Relaxed structures: Pm-3m VTc(100) on Pnma LaAsTe(101)

6 cells of VTc(100) on 1 of LaAsTe(101), with [011] along [010]; the film is strained by +2.2% and −1.5% in the plane and +0.0% along its normal. The learned potential PET-MAD placed the film on the substrate, for up to three pairs of terminations. DFT then relaxed up to 6 Å on each side of the interface, with the rest of the substrate held and the rest of the film rigid, and the same atoms of each slab alone.

The interface (16 As, 16 La, 24 Tc, 16 Te and 24 V atoms), relaxed in r2SCAN+rVV10:
96
Lattice="4.1834 0 0 0 13.0274 0 0 0 50.4" pbc="T T F"
Te 3.124 1.297 7.11
La 1.031 3.659 7.635
Te 1.055 6.737 8.349
As 3.126 10.321 9.171
La 1.04 12.833 9.21
As 3.119 4.44 9.736
As 1.038 2.943 10.42
La 3.142 7.63 10.648
As 1.037 10.194 10.699
Te 3.135 0.506 11.576
La 3.138 3.692 12.71
Te 1.046 6.168 12.767
Te 3.138 9.535 13.5
La 1.046 12.012 13.557
Te 1.046 2.138 14.66
As 3.138 5.563 15.477
La 1.046 8.066 15.515
As 3.138 12.712 15.961
As 1.046 11.23 16.587
La 3.138 2.849 17.033
As 1.046 5.352 17.071
Te 3.138 8.777 17.888
Te 1.046 1.379 19.048
La 3.138 11.931 18.991
Te 3.138 4.747 19.781
La 1.046 7.223 19.838
Te 1.046 10.376 20.941
As 3.138 0.774 21.758
La 1.046 3.278 21.796
As 3.138 7.924 22.242
As 1.046 6.442 22.868
La 3.138 11.088 23.314
As 1.046 0.564 23.352
Te 3.138 3.989 24.169
La 3.138 7.142 25.272
Te 1.046 9.618 25.329
La 1.046 2.435 26.119
Te 3.138 12.986 26.062
Te 1.046 5.676 27.506
La 1.045 11.307 28.137
As 3.139 3.263 28.353
As 3.137 9.211 28.41
As 1.045 1.617 28.913
La 3.138 6.795 29.956
La 3.137 1.996 31.091
Te 3.138 11.597 31.164
Te 1.046 4.593 31.4
As 1.047 8.68 31.643
Tc 1.047 10.962 32.98
Tc 3.138 8.964 33.095
Tc 3.138 4.603 33.198
Tc 1.046 6.698 33.152
Tc 3.138 0.206 33.253
Tc 1.046 2.447 33.272
V 3.138 6.73 34.502
V 1.047 8.903 34.483
V 3.138 11.067 34.486
V 1.047 0.233 34.554
V 3.139 2.386 34.562
V 1.047 4.554 34.586
Tc 3.138 0.221 36.126
Tc 1.046 2.383 36.135
Tc 3.138 4.56 36.122
Tc 1.046 6.739 36.091
Tc 3.138 8.904 36.059
Tc 1.046 11.081 36.054
V 1.046 0.205 37.532
V 1.046 4.572 37.543
V 3.138 6.745 37.517
V 1.046 8.907 37.503
V 3.138 11.068 37.512
V 3.138 2.393 37.55
Tc 3.138 0.217 39.076
Tc 1.046 2.389 39.076
Tc 3.138 4.56 39.076
Tc 1.046 6.731 39.076
Tc 3.138 8.902 39.076
Tc 1.046 11.074 39.076
V 1.045 0.218 40.514
V 3.137 2.39 40.514
V 1.045 4.561 40.514
V 3.137 6.732 40.514
V 1.045 8.903 40.514
V 3.137 11.075 40.514
Tc 3.134 0.217 42.105
Tc 1.043 2.389 42.105
Tc 3.134 4.56 42.105
Tc 1.043 6.731 42.105
Tc 3.134 8.902 42.105
Tc 1.043 11.073 42.105
V 1.049 0.22 43.375
V 3.141 2.391 43.375
V 1.049 4.562 43.375
V 3.141 6.734 43.375
V 1.049 8.905 43.375
V 3.141 11.076 43.375

The strained slab of Pm-3m VTc(100) alone (24 Tc and 24 V atoms), relaxed in r2SCAN+rVV10:
48
Lattice="4.1834 0 0 0 13.0274 0 0 0 24" pbc="T T F"
Tc 3.138 9.251 6.91
Tc 1.048 10.755 6.91
Tc 3.138 0.149 6.97
Tc 1.046 2.419 6.977
Tc 3.138 4.559 6.977
Tc 1.046 6.827 6.97
V 1.047 0.268 8.225
V 3.138 2.417 8.233
V 1.046 4.562 8.233
V 3.138 6.711 8.225
V 1.046 8.854 8.321
V 3.139 11.151 8.322
Tc 3.138 0.248 9.846
Tc 1.046 2.403 9.844
Tc 3.138 4.575 9.844
Tc 1.046 6.73 9.846
Tc 3.138 8.91 9.825
Tc 1.047 11.095 9.825
V 1.046 0.232 11.258
V 3.138 2.4 11.261
V 1.046 4.577 11.262
V 3.138 6.746 11.258
V 1.047 8.911 11.284
V 3.138 11.095 11.284
Tc 3.138 0.232 12.816
Tc 1.046 2.403 12.816
Tc 3.138 4.574 12.816
Tc 1.046 6.745 12.816
Tc 3.138 8.917 12.816
Tc 1.046 11.088 12.816
V 1.046 0.233 14.254
V 3.137 2.404 14.254
V 1.046 4.575 14.254
V 3.137 6.747 14.254
V 1.046 8.918 14.254
V 3.137 11.089 14.254
Tc 3.135 0.232 15.845
Tc 1.043 2.403 15.845
Tc 3.135 4.574 15.845
Tc 1.043 6.745 15.845
Tc 3.135 8.917 15.845
Tc 1.043 11.088 15.845
V 1.05 0.234 17.115
V 3.141 2.405 17.115
V 1.05 4.577 17.115
V 3.141 6.748 17.115
V 1.05 8.919 17.115
V 3.141 11.09 17.115

The interface (16 As, 16 La, 24 Tc, 16 Te and 24 V atoms), relaxed in r2SCAN+rVV10:
96
Lattice="4.1834 0 0 0 13.0274 0 0 0 50.4" pbc="T T F"
Te 3.124 1.297 7.02
La 1.031 3.659 7.545
Te 1.055 6.737 8.26
As 3.126 10.321 9.081
La 1.04 12.833 9.12
As 3.119 4.44 9.647
As 1.038 2.943 10.331
La 3.142 7.63 10.559
As 1.037 10.194 10.61
Te 3.135 0.506 11.487
La 3.138 3.692 12.62
Te 1.046 6.168 12.677
Te 3.138 9.535 13.411
La 1.046 12.012 13.468
Te 1.046 2.138 14.571
As 3.138 5.563 15.387
La 1.046 8.066 15.426
As 3.138 12.712 15.872
As 1.046 11.23 16.497
La 3.138 2.849 16.943
As 1.046 5.352 16.982
Te 3.138 8.777 17.799
La 3.138 11.931 18.901
Te 1.046 1.379 18.959
Te 3.138 4.747 19.692
La 1.046 7.223 19.749
Te 1.046 10.376 20.852
As 3.138 0.774 21.668
La 1.046 3.278 21.707
As 3.138 7.924 22.153
As 1.046 6.442 22.779
La 3.138 11.088 23.224
As 1.046 0.564 23.263
Te 3.138 3.989 24.08
La 3.138 7.142 25.182
Te 1.046 9.618 25.239
La 1.046 2.435 26.03
Te 3.138 12.986 25.973
Te 1.061 5.636 27.431
La 1.055 11.19 28.077
As 3.118 3.259 28.281
As 3.145 9.095 28.307
As 1.071 1.612 28.84
La 3.155 6.714 29.803
La 3.163 1.907 30.959
Te 3.16 11.628 31.002
Te 1.065 4.505 31.382
As 1.068 8.611 31.745
V 1.069 10.954 32.917
V 3.16 8.902 33.118
V 3.159 4.514 33.226
V 1.068 6.564 33.191
V 3.162 0.009 33.275
V 1.067 2.394 33.308
Tc 1.068 8.809 34.512
Tc 3.16 10.965 34.53
Tc 1.069 0.119 34.572
Tc 3.16 2.292 34.582
Tc 1.068 4.484 34.641
Tc 3.16 6.655 34.568
V 3.16 0.127 36.142
V 1.068 6.653 36.127
V 3.16 8.816 36.092
V 1.068 10.985 36.088
V 1.068 2.283 36.158
V 3.16 4.475 36.156
Tc 1.068 8.823 37.533
Tc 3.16 10.985 37.538
Tc 1.068 0.122 37.561
Tc 3.16 2.299 37.572
Tc 1.068 4.48 37.572
Tc 3.16 6.655 37.555
V 3.16 0.133 39.113
V 1.068 2.304 39.113
V 3.16 4.475 39.113
V 1.068 6.646 39.113
V 3.16 8.818 39.113
V 1.068 10.989 39.113
Tc 1.07 0.134 40.556
Tc 3.162 2.305 40.556
Tc 1.07 4.476 40.556
Tc 3.162 6.647 40.556
Tc 1.07 8.819 40.556
Tc 3.162 10.99 40.556
V 3.162 0.134 42.155
V 1.07 2.305 42.155
V 3.162 4.476 42.155
V 1.07 6.648 42.155
V 3.162 8.819 42.155
V 1.07 10.99 42.155
Tc 1.073 0.136 43.44
Tc 3.165 2.308 43.44
Tc 1.073 4.479 43.44
Tc 3.165 6.65 43.44
Tc 1.073 8.821 43.44
Tc 3.165 10.993 43.44

The strained slab of Pm-3m VTc(100) alone (24 Tc and 24 V atoms), relaxed in r2SCAN+rVV10:
48
Lattice="4.1834 0 0 0 13.0274 0 0 0 24" pbc="T T F"
V 3.163 0.175 6.876
V 1.069 2.197 6.876
V 3.166 4.556 6.866
V 1.07 6.503 6.869
V 3.165 8.889 6.871
V 1.071 10.852 6.867
Tc 1.072 0.108 8.186
Tc 3.164 2.267 8.186
Tc 1.072 4.445 8.19
Tc 3.164 6.613 8.19
Tc 1.072 8.791 8.189
Tc 3.164 10.957 8.188
V 3.164 0.106 9.776
V 1.072 2.269 9.775
V 3.164 4.448 9.773
V 1.072 6.612 9.773
V 3.164 8.791 9.774
V 1.072 10.954 9.773
Tc 1.072 0.104 11.195
Tc 3.164 2.271 11.196
Tc 1.072 4.446 11.196
Tc 3.164 6.614 11.197
Tc 1.072 8.789 11.197
Tc 3.164 10.956 11.196
V 3.163 0.102 12.751
V 1.072 2.273 12.751
V 3.163 4.444 12.751
V 1.072 6.616 12.751
V 3.163 8.787 12.751
V 1.072 10.958 12.751
Tc 1.074 0.103 14.194
Tc 3.165 2.274 14.194
Tc 1.074 4.446 14.194
Tc 3.165 6.617 14.194
Tc 1.074 8.788 14.194
Tc 3.165 10.959 14.194
V 3.165 0.103 15.792
V 1.073 2.275 15.792
V 3.165 4.446 15.792
V 1.073 6.617 15.792
V 3.165 8.788 15.792
V 1.073 10.96 15.792
Tc 1.077 0.106 17.077
Tc 3.168 2.277 17.077
Tc 1.077 4.448 17.077
Tc 3.168 6.62 17.077
Tc 1.077 8.791 17.077
Tc 3.168 10.962 17.077
